Relaxed structures: amorphous SiO2/HfO2 with an oxide layer of 50% Al and 50% Yb

Each slab has the added oxide between SiO2 below and HfO2 above. Learned potentials melted, quenched and relaxed it. DFT then relaxed only its middle, for up to 12 steps.

A slab (Al4Hf24O108Si24Yb4), relaxed in r2SCAN:
164
Lattice="10.5 0 0 0 10.5 0 0 0 29" pbc="T T F"
O 5.556 5.339 5.362
O 2.915 6.08 5.389
O 3.831 10.454 5.402
O 4.749 7.971 5.483
O 6.627 9.704 5.506
O 1.243 9.675 5.636
O 7.293 3.114 5.914
Si 4.431 6.442 5.868
O 9.223 9.119 5.904
Si 5.069 9.499 5.941
O 1.045 4.351 6.023
O 0.517 7.113 6.021
Si 2.395 0.167 6.2
O 1.891 1.73 6.255
O 9.864 2.401 6.326
Si 1.555 5.878 6.279
Si 6.113 4.17 6.361
Si 0.204 8.68 6.413
Si 7.862 9.688 6.582
Si 0.844 2.901 6.759
O 4.822 3.277 6.833
Si 8.362 2.306 6.892
O 8.015 0.734 7.071
O 4.457 6.346 7.482
O 5.171 9.845 7.54
O 6.718 4.893 7.699
O 2.683 10.059 7.687
O 7.599 8.615 7.797
O 1.917 5.953 7.86
O 0.293 8.938 8.02
Si 4.509 2.993 8.413
O 8.348 3.036 8.363
O 0.941 3.118 8.373
Si 3.371 5.82 8.545
Si 4.021 10.445 8.522
O 3.85 1.557 8.612
Si 7.117 3.914 8.943
O 3.652 4.265 8.962
O 5.889 2.928 9.266
Si 7.668 8.684 9.427
Si 0.194 9.02 9.62
O 3.51 6.702 9.868
O 7.388 7.185 9.911
Si 0.75 3.357 9.975
O 9.125 9.102 9.972
O 4.109 9.885 10.018
O 7.664 4.66 10.219
O 0.959 4.957 10.201
O 6.649 9.67 10.221
O 0.888 10.36 10.152
O 0.857 7.701 10.381
O 9.827 3.12 10.741
O 1.729 2.293 10.756
Si 7.872 6.065 10.942
Si 0.501 6.232 11.087
Si 5.332 9.934 11.11
Si 1.265 0.842 11.411
O 9.411 6.237 11.405
O 7.803 1.848 11.736
Yb 3.233 7.497 11.687
O 5.421 0.837 11.957
O 5.693 3.526 12.037
Si 9.312 2.362 12.09
O 6.838 6.039 12.168
O 4.833 8.867 12.212
O 2.355 0.093 12.286
O 10.399 1.157 12.29
Si 6.364 2.088 12.442
O 1.47 6.229 12.381
Si 5.714 5.009 12.714
O 4.268 5.745 12.725
O 9.151 3.249 13.464
Yb 3.708 10.068 13.808
O 2.656 8.036 14.005
O 6.616 2.083 14.057
Yb 2.583 5.535 14.126
O 6.25 4.718 14.225
O 4.006 1.558 14.607
Hf 7.964 3.344 15.098
O 1.882 3.659 15.074
O 9.799 8.357 15.225
O 5.237 9.677 15.344
O 1.957 10.434 15.344
Hf 1.263 8.525 15.357
Al 5.713 5.421 15.72
O 1.385 6.242 15.718
O 4.033 5.796 15.8
Yb 5.754 1.156 15.899
Hf 2.531 1.799 15.88
O 8.124 1.729 16.133
O 6.656 6.843 16.129
O 9.23 4.722 16.253
Al 6.011 8.488 16.36
Hf 0.702 4.442 16.525
O 7.582 9.392 16.492
O 6.769 4.332 16.608
Si 9.051 8.656 16.629
Al 7.903 5.758 17.133
O 4.016 1.77 17.215
O 1.766 8.241 17.227
O 1.17 2.557 17.3
Hf 3.092 6.667 17.416
O 8.854 7.296 17.531
O 9.99 9.7 17.484
O 4.689 8.169 17.577
Hf 8.312 0.66 17.957
O 6.406 1.323 18.033
O 1.638 5.3 18.061
O 9.492 1.922 18.718
O 4.143 5.404 18.668
O 7.36 5.867 18.83
O 2.691 10.076 19.022
Hf 4.801 1.904 19.127
Hf 1.077 8.885 19.13
O 7.878 9.443 19.09
Hf 0.895 1.899 19.303
O 2.925 2.84 19.446
O 2.678 7.455 19.434
Al 5.783 5.404 19.536
Hf 4.217 8.83 19.462
Hf 8.19 7.694 19.653
Hf 2.433 4.715 19.777
O 5.509 3.645 19.919
O 10.188 7.445 19.882
O 0.292 0.044 19.974
O 5.085 0.088 19.967
O 0.578 3.727 19.985
O 5.529 7.176 20.019
O 1.506 1.832 21.573
O 6.756 1.832 21.571
O 1.507 5.332 21.575
O 6.757 5.334 21.573
O 1.51 8.827 21.578
O 6.758 8.83 21.573
O 4.23 1.84 21.767
O 9.479 1.831 21.765
O 4.228 5.343 21.769
O 9.48 5.335 21.769
O 4.23 8.838 21.768
O 9.481 8.832 21.768
Hf 0.095 0.083 22.055
Hf 5.345 0.088 22.054
Hf 0.095 3.583 22.055
Hf 5.344 3.591 22.055
Hf 0.099 7.084 22.06
Hf 5.347 7.089 22.057
Hf 2.759 1.838 23.157
Hf 8.007 1.831 23.155
Hf 2.759 5.339 23.161
Hf 8.01 5.333 23.158
Hf 2.762 8.836 23.162
Hf 8.011 8.832 23.158
O 1.464 0.088 23.53
O 6.712 0.086 23.529
O 1.463 3.589 23.531
O 6.713 3.587 23.529
O 1.468 7.083 23.536
O 6.718 7.084 23.531
O 3.905 0.09 23.579
O 9.155 0.082 23.58
O 3.906 3.59 23.581
O 9.155 3.581 23.578
O 3.911 7.091 23.588
O 9.159 7.084 23.586

A slab (Al4Hf24O108Si24Yb4), relaxed in r2SCAN:
164
Lattice="10.5 0 0 0 10.5 0 0 0 29" pbc="T T F"
O 7.792 6.409 5.377
O 9.318 0.576 5.49
O 6.5 4.325 5.53
O 5.131 6.697 5.485
O 0.735 9.336 5.514
O 4.4 3.028 5.567
O 9.634 3.344 5.66
O 7.236 1.981 5.815
O 1.735 3.892 5.752
O 2.828 7.731 5.774
O 10.344 5.91 5.868
Si 6.416 5.857 5.951
Si 5.953 2.95 6.131
O 9.013 8.357 6.13
Si 8.843 1.992 6.15
Si 9.833 9.723 6.226
Si 0.259 4.372 6.271
Si 9.035 6.769 6.332
Si 2.049 9.017 6.372
Si 3.193 3.701 6.48
O 2.794 10.474 6.479
Si 3.943 6.858 6.587
O 3.531 5.275 6.961
O 3.059 2.506 7.602
O 6.294 5.914 7.581
O 9.304 1.963 7.719
O 5.747 2.725 7.721
Si 2.815 0.906 7.832
O 4.352 7.884 7.824
O 9.842 10.011 7.827
O 0.318 4.396 7.898
O 8.743 6.346 7.905
O 1.593 8.544 7.854
O 1.346 0.961 8.523
Si 10.226 0.905 8.553
O 3.918 0.04 8.717
Si 7.461 5.685 8.683
O 7.516 4.09 9
Si 4.263 8.968 9.072
Si 6.179 3.163 9.207
Si 0.817 4.946 9.344
O 1.357 6.459 9.313
Si 1.597 8.037 9.359
O 4.84 3.908 9.802
O 2.1 4.07 9.78
O 5.66 8.94 9.869
O 3.042 8.401 10.009
O 9.831 1.092 10.091
O 7.042 6.342 10.091
O 0.407 8.818 10.075
O 6.593 1.99 10.224
Si 3.422 3.429 10.446
O 10.102 4.974 10.456
O 8.246 9.059 10.477
O 3.279 1.877 10.771
Si 9.709 8.805 11.139
Si 6.728 9.088 11.074
Si 9.893 1.09 11.716
Si 6.841 6.274 11.704
Si 6.882 1.525 11.751
O 9.803 7.346 11.819
Si 9.741 5.716 11.873
O 6.437 10.47 11.857
O 3.382 4.011 12.032
O 6.633 7.826 12.108
O 8.444 1.681 12.159
O 10.034 10.014 12.161
O 5.549 5.503 12.304
O 8.153 5.468 12.286
O 0.581 1.903 12.383
Yb 2.571 1.914 12.714
O 6.117 2.44 12.858
Si 4.102 5.171 12.945
O 0.302 5.293 13
O 3.071 6.394 13.098
Al 1.489 6.307 13.794
O 3.171 0.568 14.173
O 8.278 9.37 14.293
O 4.316 4.379 14.374
Hf 6.604 2.933 14.707
O 0.41 7.429 14.678
Al 9.544 8.517 15.06
O 1.793 5.366 15.32
O 8.31 2.242 15.402
O 5.64 1.483 15.57
Al 3.201 4.384 15.746
Yb 7.912 0.135 15.823
Hf 3.754 0.971 15.92
O 8.881 4.652 15.936
O 2.578 2.73 15.953
O 8.728 7.148 16.017
Hf 10.453 5.873 16.124
O 5.737 7.22 16.14
O 6.204 4.207 16.205
O 9.705 9.59 16.489
Hf 7.157 5.964 16.562
O 4.067 9.89 17.161
Hf 9.011 3.072 17.293
O 3.591 4.599 17.481
O 7.186 9.597 17.574
O 0.228 1.864 17.696
O 0.27 4.398 17.676
O 0.236 6.982 17.721
Hf 5.459 8.49 17.694
O 7.43 1.803 17.763
O 3.785 1.881 17.964
Hf 1.953 3.021 18.071
Yb 8.97 8.266 18.055
Yb 5.705 3.211 18.183
O 7.885 4.443 18.345
O 7.084 6.981 18.322
O 4.507 7.406 19.003
O 1.907 9.956 19.095
Hf 3.688 0.299 19.264
Hf 7.283 0.48 19.3
Hf 0.236 0.551 19.32
Hf 3.709 5.686 19.311
Hf 0.482 5.809 19.339
O 5.497 9.834 19.421
O 9.105 9.848 19.422
O 2.026 4.437 19.503
O 5.618 4.943 19.463
Al 7.379 5.665 19.55
O 1.963 1.861 19.764
O 5.681 1.852 19.811
O 9.055 1.875 19.807
O 9.06 6.619 19.791
O 2.02 6.94 19.802
O 0.288 0.621 21.407
O 3.785 0.622 21.407
O 7.286 0.623 21.409
O 0.287 5.873 21.399
O 3.788 5.874 21.399
O 7.289 5.874 21.401
O 0.288 3.148 21.597
O 3.784 3.148 21.594
O 7.286 3.15 21.597
O 0.287 8.4 21.597
O 3.792 8.401 21.596
O 7.291 8.403 21.593
Hf 2.036 2.031 21.889
Hf 5.535 2.034 21.887
Hf 9.036 2.033 21.888
Hf 2.04 7.285 21.88
Hf 5.541 7.285 21.88
Hf 9.038 7.285 21.883
Hf 0.289 4.621 22.985
Hf 3.787 4.621 22.983
Hf 7.287 4.622 22.985
Hf 0.288 9.868 22.991
Hf 3.79 9.869 22.99
Hf 7.289 9.869 22.991
O 2.035 0.662 23.365
O 5.533 0.666 23.363
O 9.039 0.664 23.363
O 2.038 3.472 23.414
O 5.535 3.476 23.409
O 9.036 3.474 23.412
O 2.036 5.914 23.352
O 5.538 5.917 23.354
O 9.04 5.915 23.357
O 2.04 8.719 23.41
O 5.543 8.722 23.412
O 9.036 8.72 23.415

A slab (Al4Hf24O108Si24Yb4), relaxed in r2SCAN:
164
Lattice="10.5 0 0 0 10.5 0 0 0 29" pbc="T T F"
O 3.676 7.601 5.311
O 3.082 10.198 5.444
O 5.307 5.463 5.526
O 2.122 2.226 5.607
O 2.661 4.949 5.601
O 0.123 4.007 5.802
O 5.762 9.239 5.817
Si 3.829 6.07 5.907
O 0.396 0.261 6.035
Si 4.127 9.036 5.989
O 7.866 4.524 6.059
O 7.292 7.121 6.051
O 8.358 9.813 6.114
Si 1.979 0.696 6.183
O 8.884 2.026 6.16
Si 1.704 3.715 6.164
Si 6.698 5.622 6.406
Si 9.169 3.607 6.484
Si 7.172 8.71 6.483
Si 9.377 0.523 6.612
O 3.804 6.419 7.49
O 4.008 9.13 7.606
O 2.336 0.606 7.778
O 1.901 3.538 7.766
O 6.119 5.39 7.958
O 9.402 3.874 8.069
O 7.287 8.563 8.117
O 9.405 0.626 8.239
O 8.967 6.445 8.353
Si 3.455 10.267 8.601
Si 4.685 5.792 8.681
Si 9.754 5.168 8.974
O 0.86 5.498 9.027
Si 8.414 7.812 9.028
O 4.608 0.813 9.124
Si 2.004 4.274 9.18
O 3.571 4.759 9.396
Si 8.944 0.198 9.704
O 5.002 6.989 9.652
O 9.255 9.059 9.682
O 7.357 0.646 9.963
O 3.25 9.427 10.024
O 1.507 3.096 10.196
Si 5.78 1.108 10.297
O 9.205 4.84 10.431
O 7.5 7.322 10.362
O 10.047 0.99 10.607
O 5.744 2.649 10.865
Si 6.027 6.918 10.894
Si 0.636 2.089 11.162
Si 4.226 9.322 11.344
O 5.97 5.386 11.444
O 5.237 0.087 11.451
O 5.179 8.044 11.791
O 1.772 1.22 11.963
Si 6.161 3.825 11.987
Si 9.206 4.28 11.955
O 10.294 3.078 12.09
O 7.745 3.627 12.228
O 3.169 9.44 12.608
O 9.583 5.48 12.932
Si 2.051 0.105 13.094
O 5.343 3.708 13.365
O 0.701 9.804 13.459
O 8.893 9.194 14.334
O 2.751 0.563 14.456
Al 9.757 5.158 14.614
O 6.249 8.354 14.744
Yb 4.107 8.847 14.715
O 9.683 3.479 14.798
Si 10.301 9.907 14.807
Al 4.732 3.737 14.995
O 10.034 0.926 15.213
Si 7.481 9.355 15.17
O 7.043 0.365 15.346
O 2.997 3.953 15.312
O 3.52 6.99 15.296
O 0.732 5.865 15.441
O 8.426 6.025 15.51
Al 2.505 5.638 15.798
Si 9.79 2.368 15.914
O 5.031 2.249 15.962
O 0.492 9.128 16.073
Yb 2.856 1.731 16.216
O 5.252 4.9 16.234
Yb 6.495 6.638 16.193
Yb 9.884 7.253 16.427
O 4.32 9.896 16.447
Al 6.646 1.594 16.56
O 8.018 8.612 16.56
O 8.319 2.444 16.716
O 0.733 2.652 16.723
O 2.567 5.55 17.738
O 6.532 0.408 18.014
O 9.811 5.615 18.031
O 2.558 0.421 18.084
O 2.981 3.037 18.082
O 6.324 2.983 18.087
O 6.087 8.21 18.105
O 2.681 8.296 18.137
Hf 4.688 4.182 18.185
O 6.583 5.606 18.176
O 9.727 0.219 18.258
O 9.819 8.237 18.319
Hf 4.399 9.378 18.31
Hf 1.109 4.008 18.373
Hf 8.064 4.068 18.52
Hf 8.034 9.387 18.498
Hf 0.994 9.462 18.485
O 9.816 3.225 18.662
Hf 2.718 6.779 19.57
Hf 6.288 1.535 19.715
Hf 2.903 1.591 19.71
Hf 9.795 6.721 19.732
Hf 6.192 6.856 19.713
Hf 9.809 1.544 19.752
O 1.199 2.606 19.883
O 4.62 2.687 19.866
O 4.508 5.348 19.857
O 1.046 7.881 19.937
O 4.418 7.861 19.923
O 7.97 7.86 19.86
O 4.554 0.115 20.002
O 7.959 2.611 19.975
O 1.089 5.323 20.056
O 1.028 0.086 20.16
O 7.983 0.081 20.177
O 8.143 5.299 20.169
O 2.796 1.2 21.781
O 6.296 1.203 21.775
O 9.787 1.202 21.777
O 2.798 6.452 21.785
O 6.301 6.455 21.787
O 9.79 6.453 21.789
O 2.801 3.923 21.974
O 6.297 3.926 21.979
O 9.796 3.926 21.977
O 2.799 9.173 21.977
O 6.302 9.172 21.98
O 9.798 9.172 21.977
Hf 1.049 5.04 22.266
Hf 4.549 5.039 22.268
Hf 8.047 5.043 22.271
Hf 1.048 10.288 22.262
Hf 4.551 10.287 22.261
Hf 8.049 10.289 22.261
Hf 6.297 2.449 23.364
Hf 2.799 2.45 23.364
Hf 9.795 2.452 23.363
Hf 2.8 7.702 23.369
Hf 6.301 7.702 23.373
Hf 9.798 7.703 23.373
O 1.041 1.155 23.734
O 4.551 1.153 23.734
O 8.044 1.156 23.735
O 1.05 6.406 23.741
O 4.549 6.405 23.743
O 1.05 3.596 23.786
O 4.546 3.595 23.793
O 8.047 3.598 23.793
O 8.046 6.406 23.751
O 1.049 8.848 23.791
O 4.55 8.847 23.791
O 8.052 8.851 23.795

A slab (Al4Hf24O108Si24Yb4), relaxed in r2SCAN:
164
Lattice="10.5 0 0 0 10.5 0 0 0 29" pbc="T T F"
O 2.317 4.683 5.355
O 4.77 3.497 5.548
O 10.159 4.002 5.517
O 4.715 6.122 5.626
O 7.372 3.883 5.907
Si 3.841 4.795 5.947
O 1.594 2.268 6.129
Si 1.159 3.825 6.143
O 6.919 7.622 6.159
O 6.469 1.469 6.38
Si 6.066 3.047 6.431
O 2.811 0.039 6.501
Si 8.874 3.632 6.469
O 8.157 9.908 6.502
Si 5.41 7.195 6.635
O 4.389 8.449 6.703
O 8.982 2.022 6.762
O 9.612 7.793 6.916
Si 8.081 8.376 7.043
Si 7.846 0.887 7.058
Si 2.26 1.358 7.277
Si 3.17 9.232 7.394
O 3.602 4.779 7.546
O 1.856 8.238 7.561
O 1.033 4.197 7.73
O 8.996 4.578 7.791
O 5.712 3.369 8.003
Si 0.318 7.854 8.036
O 3.384 2.216 8.09
O 5.585 6.609 8.15
O 1.217 0.791 8.38
Si 4.162 3.597 8.489
O 7.768 0.681 8.643
Si 10.361 4.846 8.644
O 7.567 8.204 8.602
O 0.245 6.421 8.81
O 3.718 9.927 8.771
O 10.392 9.069 9.013
Si 6.814 6.885 9.256
O 7.663 5.54 9.551
Si 0.554 10.428 9.581
O 5.524 1.04 9.84
Si 7.095 1.384 9.932
O 7.545 2.932 9.962
O 3.937 4.051 10.017
O 9.937 4.221 10.068
Si 4.407 10.411 10.149
O 10.013 0.866 10.411
Si 8.31 4.294 10.365
O 4.857 8.997 10.741
O 1.54 9.885 10.707
O 6.484 7.204 10.813
O 7.594 0.725 11.338
O 3.605 0.554 11.399
Si 4.207 4.776 11.444
O 4.097 6.412 11.387
Si 5.129 7.658 11.551
Si 9.175 0.571 11.763
O 5.698 4.338 11.869
O 8.267 4.474 11.971
Si 2.325 10.263 12.067
O 9.377 9.629 12.431
O 3.169 4.246 12.566
O 2.533 8.872 12.829
O 9.341 1.784 12.886
Si 6.935 4.626 12.877
O 1.689 0.859 13.055
O 5.228 8.089 13.134
O 6.823 6.039 13.562
Yb 0.699 2.409 13.843
O 7.017 9.934 13.895
O 6.923 3.422 14.012
Al 8.753 9.122 13.977
Si 3.091 4.51 14.213
Yb 7.703 1.407 14.298
Si 5.733 9.049 14.332
O 1.589 4.101 14.592
O 3.416 6.028 14.588
Yb 2.925 8.041 14.61
O 8.679 7.618 14.74
O 4.393 9.855 14.789
O 4.159 3.396 14.901
O 9.321 0.004 14.99
Al 7.261 6.685 15.137
Al 5.826 3.643 15.542
O 6.18 8.13 15.599
O 1.097 1.51 15.728
O 6.192 1.827 15.808
O 1.377 8.967 15.807
Al 0.353 10.412 15.792
Yb 4.022 1.129 15.855
O 6.587 5.216 15.957
O 2.77 0.464 17.442
O 5.249 3.51 17.431
O 5.241 0.017 17.46
O 2.513 3.513 17.627
O 0.017 3.56 17.559
O 0.018 6.867 17.562
O 2.521 6.926 17.595
O 7.75 7.002 17.582
O 0.125 10.409 17.566
O 7.757 10.491 17.639
O 7.738 3.411 17.709
O 5.288 6.973 17.723
Hf 1.217 1.876 17.862
Hf 1.162 8.501 17.851
Hf 6.428 8.712 17.872
Hf 6.548 1.708 17.95
Hf 1.19 5.2 17.982
Hf 6.455 5.277 17.983
Hf 3.871 0.041 19.099
Hf 3.875 3.493 19.105
Hf 9.14 3.473 19.123
Hf 3.872 6.997 19.113
Hf 9.094 6.956 19.098
Hf 9.132 10.45 19.116
O 10.234 1.712 19.263
O 5.022 1.767 19.308
O 10.213 8.681 19.303
O 4.983 8.809 19.306
O 4.962 5.191 19.393
O 10.263 5.224 19.413
O 2.463 8.826 19.433
O 7.693 8.718 19.537
O 7.759 1.687 19.609
O 2.459 1.764 19.58
O 2.458 5.241 19.571
O 7.752 5.26 19.573
O 3.63 3.495 21.221
O 8.881 3.492 21.224
O 3.625 7.002 21.219
O 8.877 6.991 21.223
O 3.632 10.493 21.216
O 8.883 10.486 21.224
O 1.104 3.495 21.413
O 6.357 3.493 21.418
O 1.101 6.995 21.412
O 6.352 6.993 21.415
O 1.106 10.494 21.412
O 6.357 10.493 21.417
Hf 2.222 1.744 21.702
Hf 7.472 1.742 21.71
Hf 2.219 5.247 21.703
Hf 7.469 5.245 21.709
Hf 2.221 8.745 21.701
Hf 7.471 8.743 21.708
Hf 4.885 3.492 22.805
Hf 10.137 3.492 22.805
Hf 4.882 6.994 22.803
Hf 10.135 6.993 22.805
Hf 4.885 10.492 22.802
Hf 10.14 10.49 22.804
O 0.786 1.742 23.225
O 3.593 1.745 23.174
O 6.034 1.742 23.231
O 8.846 1.745 23.18
O 0.784 5.244 23.228
O 3.59 5.248 23.174
O 6.03 5.244 23.231
O 8.843 5.245 23.178
O 0.785 8.743 23.228
O 3.592 8.749 23.174
O 6.033 8.741 23.23
O 8.843 8.742 23.181

A slab (Al4Hf24O108Si24Yb4), relaxed in r2SCAN:
164
Lattice="10.5 0 0 0 10.5 0 0 0 29" pbc="T T F"
O 1.498 8.148 5.293
O 4.139 8.991 5.423
O 9.318 9.075 5.395
O 3.448 6.298 5.713
O 6.758 9.815 5.663
Si 2.994 7.885 5.896
Si 0.307 8.926 6.085
O 0.81 10.486 6.188
Si 5.265 9.789 6.349
Si 8.231 9.89 6.322
O 5.073 0.924 6.524
O 8.931 0.849 6.713
O 4.364 3.748 6.754
O 0.397 2.699 6.966
Si 3.603 5.219 6.974
Si 0.012 1.104 7.076
Si 4.455 2.186 7.361
O 2.082 4.79 7.405
O 2.825 8.132 7.504
O 10.45 8.149 7.503
O 2.952 1.601 7.559
O 5.263 8.869 7.727
O 8.076 9.159 7.755
Si 1.056 3.74 8.074
O 4.382 6.175 8.082
O 8.307 6.559 8.174
Si 9.045 8.014 8.332
Si 4.171 7.804 8.363
O 0.596 0.721 8.574
O 5.297 2.321 8.76
Si 2.056 1.378 8.892
O 6.665 4.502 8.875
O 10.365 4.466 8.881
O 1.815 2.934 9.35
Si 7.531 5.77 9.363
Si 5.682 3.532 9.779
O 2.854 0.473 9.942
O 9.465 7.992 9.863
O 3.874 8.435 9.873
O 6.555 6.808 10.209
O 4.341 4.149 10.391
Si 10.058 4.498 10.466
O 8.619 5.234 10.473
Si 3.465 9.732 10.815
O 6.667 3.002 10.988
O 10.053 2.959 11.088
O 0.765 5.218 11.26
Si 9.231 8.176 11.425
O 8.648 9.693 11.452
Yb 2.733 3.824 11.666
O 4.705 10.403 11.662
Si 6.529 6.794 11.856
O 2.346 9.404 11.938
O 8.06 7.292 12.226
O 10.485 7.651 12.234
O 6.335 5.265 12.319
Si 6.944 3.788 12.383
Si 9.549 2.687 12.621
Al 1.053 6.313 12.7
O 5.512 7.673 12.694
O 8.507 3.907 12.836
O 8.771 1.311 12.886
Si 8.286 10.275 12.918
O 2.489 5.229 13.111
O 3.656 2.806 13.182
Si 5.102 10.282 13.234
O 6.72 10.065 13.305
Si 2.383 9.043 13.547
O 0.348 2.763 13.606
O 6.288 2.997 13.592
O 2.131 7.478 13.664
O 4.034 9.194 13.911
O 9.159 9.327 13.888
Si 4.851 2.553 14.197
O 0.253 5.859 14.269
O 4.946 0.938 14.359
Yb 9.002 7.087 14.369
Al 5.384 7.673 14.494
O 1.389 9.897 14.474
O 6.917 6.675 14.889
Hf 2.264 5.83 15.07
Si 0.318 3.017 15.227
O 4.269 6.462 15.204
O 9.302 3.436 15.625
Hf 10.16 10.018 15.593
O 4.946 3.251 15.659
O 8.409 0.39 15.791
O 1.587 3.893 15.82
O 5.711 8.937 15.857
Yb 5.801 5.319 16.111
O 9.502 8.169 16.083
O 0.585 1.65 16.171
Al 6.847 10.309 16.253
O 1.891 7.279 16.36
O 6.21 1.129 17.261
Al 1.536 2.602 17.487
Hf 8.777 3.319 17.518
O 4.009 4.663 17.492
O 3.219 2.03 17.648
O 6.805 3.923 17.635
O 0.178 9.734 17.65
O 8.814 5.428 17.688
O 3.453 9.722 17.719
Hf 5.044 2.793 17.752
O 7.12 9.359 17.825
Hf 1.843 8.346 17.948
Hf 5.145 8.467 17.866
O 0.176 3.655 18.045
O 6.099 6.665 17.966
Yb 8.946 8.028 18.143
O 8.703 1.5 18.685
O 0.464 7.146 18.724
O 3.526 7.333 18.672
O 1.413 1.584 19.072
Hf 6.915 0.381 19.196
Hf 3.264 0.568 19.21
Hf 3.546 5.435 19.222
Hf 7.177 5.417 19.231
Hf 10.314 5.352 19.248
Hf 10.345 0.379 19.297
O 5.122 1.556 19.431
O 5.327 9.455 19.638
O 5.25 4.407 19.733
O 1.79 4.645 19.691
O 1.718 9.619 19.747
O 8.659 4.053 19.763
O 8.568 6.719 19.755
O 8.739 9.625 19.755
O 3.453 0.22 21.36
O 6.972 0.221 21.365
O 10.468 0.227 21.365
O 3.469 5.472 21.363
O 6.951 5.475 21.365
O 10.469 5.476 21.36
O 3.462 2.943 21.547
O 6.957 2.949 21.553
O 10.463 2.953 21.563
O 3.466 8.195 21.554
O 6.969 8.199 21.562
O 10.468 8.199 21.552
Hf 1.716 4.066 21.844
Hf 5.208 4.069 21.848
Hf 8.71 4.064 21.845
Hf 1.716 9.317 21.846
Hf 5.215 9.31 21.844
Hf 8.719 9.318 21.852
Hf 3.46 1.479 22.941
Hf 6.96 1.482 22.943
Hf 10.464 1.48 22.949
Hf 3.465 6.729 22.947
Hf 6.964 6.728 22.949
Hf 10.468 6.732 22.943
O 1.712 0.188 23.321
O 5.21 0.188 23.308
O 8.718 0.19 23.323
O 1.717 5.439 23.315
O 5.21 5.437 23.326
O 8.713 5.439 23.311
O 1.717 2.631 23.372
O 5.207 2.629 23.372
O 8.706 2.63 23.371
O 1.715 7.881 23.373
O 5.214 7.879 23.374
O 8.72 7.879 23.375

A slab (Al4Hf24O108Si24Yb4), relaxed in r2SCAN:
164
Lattice="10.5 0 0 0 10.5 0 0 0 29" pbc="T T F"
O 9.98 6.447 5.282
O 8.835 9.25 5.302
O 1.002 4.284 5.628
O 8.344 1.584 5.709
Si 9.176 7.733 5.92
O 3.7 4.014 6.045
O 8.813 4.104 6.023
O 4.013 0.08 6.083
O 2.123 1.965 6.149
Si 10.143 5.045 6.122
O 7.734 7.048 6.112
O 5.351 8.254 6.076
Si 8.335 0.041 6.231
O 6.27 3.27 6.294
Si 7.845 2.907 6.544
Si 2.203 3.553 6.453
O 1.362 9.98 6.507
O 6.756 10.362 6.571
Si 2.582 0.539 6.736
O 5.545 5.747 6.663
Si 5.262 9.753 6.699
Si 6.294 7.138 6.793
Si 5.084 4.227 6.862
O 10.095 8.07 7.217
O 9.394 0.018 7.486
Si 0.196 9.522 7.572
O 10.331 5.324 7.724
O 1.98 3.914 8.042
O 7.871 2.614 8.159
O 2.798 0.661 8.335
O 6.611 7.559 8.341
O 4.989 9.603 8.286
O 4.756 4.007 8.431
Si 0.583 4.335 8.771
O 10.26 2.956 8.944
O 0.914 9.46 9.021
O 3.048 8.456 9.271
Si 6.004 8.734 9.296
Si 2.393 9.957 9.395
Si 8.784 2.495 9.49
Si 4.984 4.72 9.873
O 7.258 9.501 9.956
O 0.942 5.203 10.068
O 6.455 5.412 10.095
O 3.885 5.918 10.123
O 8.754 1.078 10.288
Si 3.669 7.511 10.426
O 8.139 3.516 10.557
O 5.163 8.153 10.57
O 2.432 0.119 10.866
O 4.903 3.473 10.897
O 9.071 5.909 10.934
Si 7.586 0.185 11.012
O 6.209 1.062 11.04
Si 7.725 5.001 11.015
Si 0.034 5.336 11.392
O 2.648 7.805 11.649
Si 5.35 2.2 11.793
O 10.482 3.889 12.062
Si 2.66 0.718 12.346
O 3.978 1.6 12.356
O 0.741 6.285 12.477
O 8.011 10.1 12.488
O 7.342 5.04 12.592
Si 1.738 7.468 12.935
O 1.38 1.612 12.951
O 6.265 2.678 13.03
Al 0.838 3.271 13.399
O 4.868 4.829 13.522
O 2.689 10.067 13.485
Si 6.323 4.202 13.575
O 0.671 8.383 13.797
O 2.882 6.97 13.995
Si 8.217 10.033 14.136
O 2.163 4.112 14.294
Al 3.485 5.296 14.405
O 9.608 0.322 14.456
Hf 1.067 0.08 14.585
O 10.113 3.624 14.727
O 6.875 10.382 14.941
O 7.115 4.188 14.978
Al 8.749 4.621 15.045
O 8.483 8.604 15.084
Hf 10.394 7.68 15.673
O 1.535 1.569 15.782
O 4.11 5.954 15.9
O 9.091 6.079 15.892
Hf 3.305 7.845 15.915
O 5.18 8.332 16.029
O 1.381 6.436 16.086
Al 6.823 9.005 16.146
O 1.361 9.234 16.11
Yb 1.22 3.668 16.215
O 2.628 4.479 17.614
O 7.206 7.642 17.579
O 3.696 10.108 17.643
O 6.884 10.173 17.6
Yb 5.299 6.243 17.695
Yb 1.91 0.832 17.795
O 10.229 2.064 17.775
O 10.405 4.81 17.788
O 7.032 4.987 17.763
O 10.264 7.567 17.778
O 3.603 2.137 17.888
O 6.858 2.226 17.934
O 3.204 7.303 17.861
Hf 8.652 6.066 18.112
Hf 5.181 0.89 18.246
Hf 8.509 1.107 18.181
Hf 1.553 6.082 18.228
O 4.973 4.679 19.227
O 1.419 9.853 19.195
O 8.831 9.924 19.207
Hf 3.297 3.509 19.343
Hf 6.905 8.742 19.343
Hf 10.417 3.466 19.427
Hf 6.756 3.679 19.367
Yb 3.451 8.816 19.366
Hf 10.419 8.688 19.487
O 8.655 4.621 19.601
O 5.337 7.444 19.643
O 1.62 2.143 19.744
O 5.349 10.035 19.682
O 1.546 4.702 19.79
O 8.593 7.357 19.824
O 8.627 2.095 19.863
O 5.159 2.202 19.884
O 1.511 7.345 19.87
O 3.38 3.286 21.495
O 6.884 3.29 21.497
O 10.381 3.287 21.492
O 3.395 8.54 21.503
O 6.89 8.541 21.508
O 10.386 8.536 21.504
O 3.386 0.764 21.693
O 6.886 0.767 21.699
O 10.386 0.762 21.686
O 3.386 6.016 21.69
O 6.886 6.017 21.697
O 10.386 6.016 21.691
Hf 1.635 1.881 21.977
Hf 5.135 1.882 21.983
Hf 8.637 1.882 21.98
Hf 1.637 7.132 21.985
Hf 5.137 7.133 21.989
Hf 8.637 7.135 21.99
Hf 3.382 4.546 23.076
Hf 6.884 4.547 23.081
Hf 10.384 4.545 23.075
Hf 3.387 9.798 23.084
Hf 6.888 9.799 23.088
Hf 10.388 9.8 23.082
O 1.633 3.256 23.445
O 8.635 3.258 23.449
O 1.634 0.449 23.508
O 5.134 0.449 23.513
O 8.641 0.45 23.51
O 5.133 3.256 23.451
O 1.635 5.696 23.506
O 5.132 5.696 23.512
O 8.637 5.697 23.51
O 1.639 8.507 23.454
O 5.138 8.509 23.459
O 8.638 8.508 23.462
